Relaxed structures: Fm-3m Ar(110) on R3m InGaZnO4(11-20)

8 cells of Ar(110) on 3 of InGaZnO4(11-20), with [1-1-1] along [1-10-1]; the film is strained by +1.2% and −3.8% in the plane and +1.1% along its normal. The learned potential PET-MAD placed the film on the substrate, for up to three pairs of terminations. DFT then relaxed up to 6 Å on each side of the interface, with the rest of the substrate held and the rest of the film rigid, and the same atoms of each slab alone.

The interface (Ar80Ga33In33O132Zn33), relaxed in r2SCAN+rVV10:
311
Lattice="1.911 8.5737 0 -17.1989 0 0 0 0 50.4" pbc="T T F"
O -13.31 4.18 6.651
O -7.577 4.18 6.651
O -1.844 4.18 6.651
O -13.363 7.833 6.681
O -7.63 7.833 6.681
O -1.897 7.833 6.681
O -11.153 2.14 6.761
O -5.42 2.14 6.761
O 0.313 2.14 6.761
O -15.416 5.733 6.794
O -9.683 5.733 6.794
O -3.95 5.733 6.794
In -15.264 3.436 6.909
In -9.531 3.436 6.909
In -3.798 3.436 6.909
Ga -13.57 6.018 6.923
Ga -7.837 6.018 6.923
Ga -2.104 6.018 6.923
Zn -16.832 0.28 7.02
Zn -11.1 0.28 7.02
Zn -5.367 0.28 7.02
O -14.285 2 8.321
O -8.553 2 8.321
O -2.82 2 8.321
In -12.397 3.05 8.322
In -6.665 3.05 8.322
In -0.932 3.05 8.322
O -10.439 8.067 8.29
O -4.706 8.067 8.29
O 1.027 8.067 8.29
Zn -12.371 8.566 8.303
Zn -6.638 8.566 8.303
Zn -0.905 8.566 8.303
Ga -10.542 6.088 8.403
Ga -4.809 6.088 8.403
Ga 0.924 6.088 8.403
O -12.428 6.097 8.466
O -6.696 6.097 8.466
O -0.963 6.097 8.466
O -10.586 4.138 8.635
O -4.853 4.138 8.635
O 0.88 4.138 8.635
O -13.411 4.095 10.045
O -7.678 4.095 10.045
O -1.945 4.095 10.045
O -13.33 8.072 10.015
O -7.597 8.072 10.015
O -1.864 8.072 10.015
O -11.488 1.94 10.052
O -5.755 1.94 10.052
O -0.022 1.94 10.052
In -15.287 2.963 10.078
In -9.554 2.963 10.078
In -3.821 2.963 10.078
Ga -13.383 6.053 10.083
Ga -7.65 6.053 10.083
Ga -1.917 6.053 10.083
O -15.283 6.177 10.06
O -9.55 6.177 10.06
O -3.817 6.177 10.06
Zn -15.267 8.552 10.072
Zn -9.534 8.552 10.072
Zn -3.801 8.552 10.072
Zn -14.332 0.006 11.708
Zn -8.599 0.006 11.708
Zn -2.866 0.006 11.708
O -14.332 1.974 11.708
O -8.599 1.974 11.708
O -2.867 1.974 11.708
In -12.421 3.033 11.708
In -6.688 3.033 11.708
In -0.956 3.033 11.708
O -16.243 4.107 11.708
O -10.51 4.107 11.708
O -4.777 4.107 11.708
O -12.421 6.074 11.708
Ga -10.51 6.055 11.708
O -6.688 6.074 11.708
Ga -4.777 6.055 11.708
O -0.956 6.074 11.708
Ga 0.956 6.055 11.708
O -10.51 8.024 11.708
O -4.777 8.024 11.708
O 0.956 8.024 11.708
Zn -11.466 0.006 13.363
Zn -5.733 0.006 13.363
Zn 0 0.006 13.363
O -11.466 1.974 13.363
O -5.733 1.974 13.363
O 0 1.974 13.363
In -15.288 3.033 13.363
In -9.555 3.033 13.363
In -3.822 3.033 13.363
O -13.377 4.107 13.363
O -7.644 4.107 13.363
O -1.911 4.107 13.363
O -15.288 6.074 13.363
Ga -13.377 6.055 13.363
O -9.555 6.074 13.363
Ga -7.644 6.055 13.363
O -3.822 6.074 13.363
Ga -1.911 6.055 13.363
O -13.377 8.024 13.363
O -7.644 8.024 13.363
O -1.911 8.024 13.363
Zn -14.332 0.006 15.018
Zn -8.599 0.006 15.018
Zn -2.866 0.006 15.018
O -14.332 1.974 15.018
O -8.599 1.974 15.018
O -2.867 1.974 15.018
In -12.421 3.033 15.018
In -6.688 3.033 15.018
In -0.956 3.033 15.018
O -16.243 4.107 15.018
O -10.51 4.107 15.018
O -4.777 4.107 15.018
O -12.421 6.074 15.018
Ga -10.51 6.055 15.018
O -6.688 6.074 15.018
Ga -4.777 6.055 15.018
O -0.956 6.074 15.018
Ga 0.956 6.055 15.018
O -10.51 8.024 15.018
O -4.777 8.024 15.018
O 0.956 8.024 15.018
Zn -11.466 0.006 16.673
Zn -5.733 0.006 16.673
Zn 0 0.006 16.673
O -11.466 1.974 16.673
O -5.733 1.974 16.673
O 0 1.974 16.673
In -15.288 3.033 16.673
In -9.555 3.033 16.673
In -3.822 3.033 16.673
O -13.377 4.107 16.673
O -7.644 4.107 16.673
O -1.911 4.107 16.673
O -15.288 6.074 16.673
Ga -13.377 6.055 16.673
O -9.555 6.074 16.673
Ga -7.644 6.055 16.673
O -3.822 6.074 16.673
Ga -1.911 6.055 16.673
O -13.377 8.024 16.673
O -7.644 8.024 16.673
O -1.911 8.024 16.673
Zn -14.332 0.006 18.328
Zn -8.599 0.006 18.328
Zn -2.866 0.006 18.328
O -14.332 1.974 18.328
O -8.599 1.974 18.328
O -2.867 1.974 18.328
In -12.421 3.033 18.328
In -6.688 3.033 18.328
In -0.956 3.033 18.328
O -16.243 4.107 18.328
O -10.51 4.107 18.328
O -4.777 4.107 18.328
O -12.421 6.074 18.328
Ga -10.51 6.055 18.328
O -6.688 6.074 18.328
Ga -4.777 6.055 18.328
O -0.956 6.074 18.328
Ga 0.956 6.055 18.328
O -10.51 8.024 18.328
O -4.777 8.024 18.328
O 0.956 8.024 18.328
O -11.491 1.945 19.989
O -5.758 1.945 19.986
O -0.024 1.945 19.987
In -15.286 2.961 19.96
In -9.554 2.961 19.961
In -3.821 2.961 19.96
O -13.41 4.096 19.994
O -7.678 4.096 19.993
O -1.945 4.096 19.99
Ga -13.384 6.053 19.956
Ga -7.652 6.054 19.954
Ga -1.919 6.054 19.954
O -15.285 6.177 19.977
O -9.553 6.177 19.976
O -3.819 6.178 19.975
O -13.333 8.068 20.022
O -7.602 8.069 20.021
O -1.868 8.069 20.021
Zn -15.269 8.56 19.966
Zn -9.538 8.56 19.968
Zn -3.804 8.56 19.966
O -10.581 4.134 21.412
O -4.844 4.138 21.411
O 0.887 4.137 21.408
O -12.428 6.095 21.574
Ga -10.542 6.086 21.632
O -6.694 6.099 21.568
Ga -4.809 6.087 21.632
O -0.964 6.092 21.569
Ga 0.921 6.086 21.633
Zn -14.29 0.002 21.736
Zn -8.556 0.003 21.735
Zn -2.823 0.005 21.733
O -14.294 2.005 21.732
O -8.56 2.006 21.729
O -2.827 2.006 21.725
In -12.401 3.047 21.716
In -6.666 3.048 21.711
In -0.938 3.053 21.708
O -10.448 8.067 21.748
O -4.716 8.068 21.741
O 1.015 8.065 21.741
Zn -16.854 0.284 23.016
Zn -11.111 0.28 23.024
Zn -5.377 0.274 23.015
In -15.274 3.434 23.136
In -9.531 3.436 23.137
In -3.802 3.435 23.136
Ga -13.574 6.015 23.117
Ga -7.828 6.016 23.116
Ga -2.104 6.016 23.116
O -15.416 5.736 23.241
O -9.668 5.737 23.229
O -3.946 5.743 23.238
O -11.157 2.139 23.286
O -5.419 2.131 23.265
O 0.296 2.142 23.271
O -13.385 7.832 23.35
O -13.312 4.181 23.385
O -7.566 4.181 23.384
O -1.845 4.183 23.384
O -7.637 7.833 23.357
O -1.903 7.83 23.352
Ar -2.234 1.301 25.535
Ar -7.57 1.405 25.612
Ar -11.288 7.215 25.823
Ar -14.933 1.588 25.879
Ar -4.664 3.79 26.173
Ar -9.505 4.331 26.247
Ar -0.112 4.257 26.321
Ar -6.646 6.725 26.438
Ar -15.276 7.228 26.415
Ar -2.737 6.801 26.505
Ar -11.028 1.265 26.699
Ar -13.136 4.34 26.846
Ar -5.274 1.042 28.584
Ar 0.057 1.445 28.777
Ar -7.148 4.046 28.76
Ar -9.32 7.101 28.888
Ar -12.908 6.959 29.175
Ar -13.596 1.707 29.344
Ar -2.792 3.662 29.348
Ar -0.525 7.578 29.415
Ar -10.712 3.932 29.599
Ar -15.713 4.659 29.786
Ar -8.71 0.979 29.902
Ar -4.947 6.502 30.088
Ar -5.317 0.447 32.146
Ar -11.528 1.519 32.146
Ar -0.54 2.591 32.146
Ar -6.75 3.662 32.146
Ar -12.961 4.734 32.146
Ar -1.973 5.806 32.146
Ar -8.184 6.878 32.146
Ar -14.394 7.949 32.146
Ar -8.423 0.983 33.996
Ar -14.633 2.055 33.996
Ar -3.645 3.127 33.996
Ar -9.856 4.198 33.996
Ar 1.132 5.27 33.996
Ar -5.078 6.342 33.996
Ar -11.289 7.413 33.996
Ar -0.301 8.485 33.996
Ar -5.317 0.447 35.845
Ar -11.528 1.519 35.845
Ar -0.54 2.591 35.845
Ar -6.75 3.662 35.845
Ar -12.961 4.734 35.845
Ar -1.973 5.806 35.845
Ar -8.184 6.878 35.845
Ar -14.394 7.949 35.845
Ar -8.423 0.983 37.694
Ar -14.633 2.055 37.694
Ar -3.645 3.127 37.694
Ar -9.856 4.198 37.694
Ar 1.132 5.27 37.694
Ar -5.078 6.342 37.694
Ar -11.289 7.413 37.694
Ar -0.301 8.485 37.694
Ar -5.318 0.438 39.683
Ar -11.529 1.51 39.683
Ar -0.541 2.581 39.683
Ar -6.752 3.653 39.683
Ar -12.962 4.725 39.683
Ar -1.974 5.796 39.683
Ar -8.185 6.868 39.683
Ar -14.396 7.94 39.683
Ar -8.44 0.955 41.622
Ar -14.651 2.027 41.622
Ar -3.663 3.099 41.622
Ar -9.873 4.17 41.622
Ar 1.115 5.242 41.622
Ar -5.096 6.314 41.622
Ar -11.307 7.386 41.622
Ar -0.319 8.457 41.622
Ar -5.337 0.428 43.567
Ar -11.548 1.5 43.567
Ar -0.56 2.572 43.567
Ar -6.771 3.643 43.567
Ar -12.981 4.715 43.567
Ar -1.993 5.787 43.567
Ar -8.204 6.859 43.567
Ar -14.415 7.93 43.567

The strained slab of Fm-3m Ar(110) alone (Ar80), relaxed in r2SCAN+rVV10:
80
Lattice="1.911 8.5737 0 -17.1989 0 0 0 0 32" pbc="T T F"
Ar -16.084 2.115 6.816
Ar -2.536 1.143 7.054
Ar -11.875 7.659 7.287
Ar -9.756 4.648 7.414
Ar -3.359 7.288 7.421
Ar -7.512 1.69 7.601
Ar -4.526 3.944 7.848
Ar -6.949 6.897 7.832
Ar -15.423 7.276 7.973
Ar -11.109 1.369 8.173
Ar -13.405 4.243 8.224
Ar -0.854 4.922 8.578
Ar -4.941 1.017 10.139
Ar -0.167 1.655 10.123
Ar -7.224 4.192 10.257
Ar -9.487 7.216 10.426
Ar -13.096 6.929 10.704
Ar -13.696 1.621 10.834
Ar -10.832 3.97 10.945
Ar -8.757 1.03 11.23
Ar -2.975 3.687 11.23
Ar -4.803 6.692 11.16
Ar -0.254 7.572 11.217
Ar -15.665 4.505 11.431
Ar -5.392 0.682 13.764
Ar -11.603 1.754 13.764
Ar -0.615 2.825 13.764
Ar -6.825 3.897 13.764
Ar -13.036 4.969 13.764
Ar -2.048 6.041 13.764
Ar -8.258 7.112 13.764
Ar -14.469 8.184 13.764
Ar -2.287 0.146 15.613
Ar -8.497 1.218 15.613
Ar -14.708 2.29 15.613
Ar -3.72 3.361 15.613
Ar -9.931 4.433 15.613
Ar 1.058 5.505 15.613
Ar -5.153 6.577 15.613
Ar -11.364 7.648 15.613
Ar -5.392 0.682 17.462
Ar -11.603 1.754 17.462
Ar -0.615 2.825 17.462
Ar -6.825 3.897 17.462
Ar -13.036 4.969 17.462
Ar -2.048 6.041 17.462
Ar -8.258 7.112 17.462
Ar -14.469 8.184 17.462
Ar -2.287 0.146 19.312
Ar -8.497 1.218 19.312
Ar -14.708 2.29 19.312
Ar -3.72 3.361 19.312
Ar -9.931 4.433 19.312
Ar 1.058 5.505 19.312
Ar -5.153 6.577 19.312
Ar -11.364 7.648 19.312
Ar -5.393 0.672 21.301
Ar -11.604 1.744 21.301
Ar -0.616 2.816 21.301
Ar -6.826 3.888 21.301
Ar -13.037 4.959 21.301
Ar -2.049 6.031 21.301
Ar -8.26 7.103 21.301
Ar -14.47 8.175 21.301
Ar -2.304 0.118 23.239
Ar -8.515 1.19 23.239
Ar -14.726 2.262 23.239
Ar -3.738 3.333 23.239
Ar -9.948 4.405 23.239
Ar 1.04 5.477 23.239
Ar -5.171 6.549 23.239
Ar -11.381 7.62 23.239
Ar -5.412 0.663 25.184
Ar -11.623 1.735 25.184
Ar -0.635 2.807 25.184
Ar -6.845 3.878 25.184
Ar -13.056 4.95 25.184
Ar -2.068 6.022 25.184
Ar -8.279 7.093 25.184
Ar -14.489 8.165 25.184
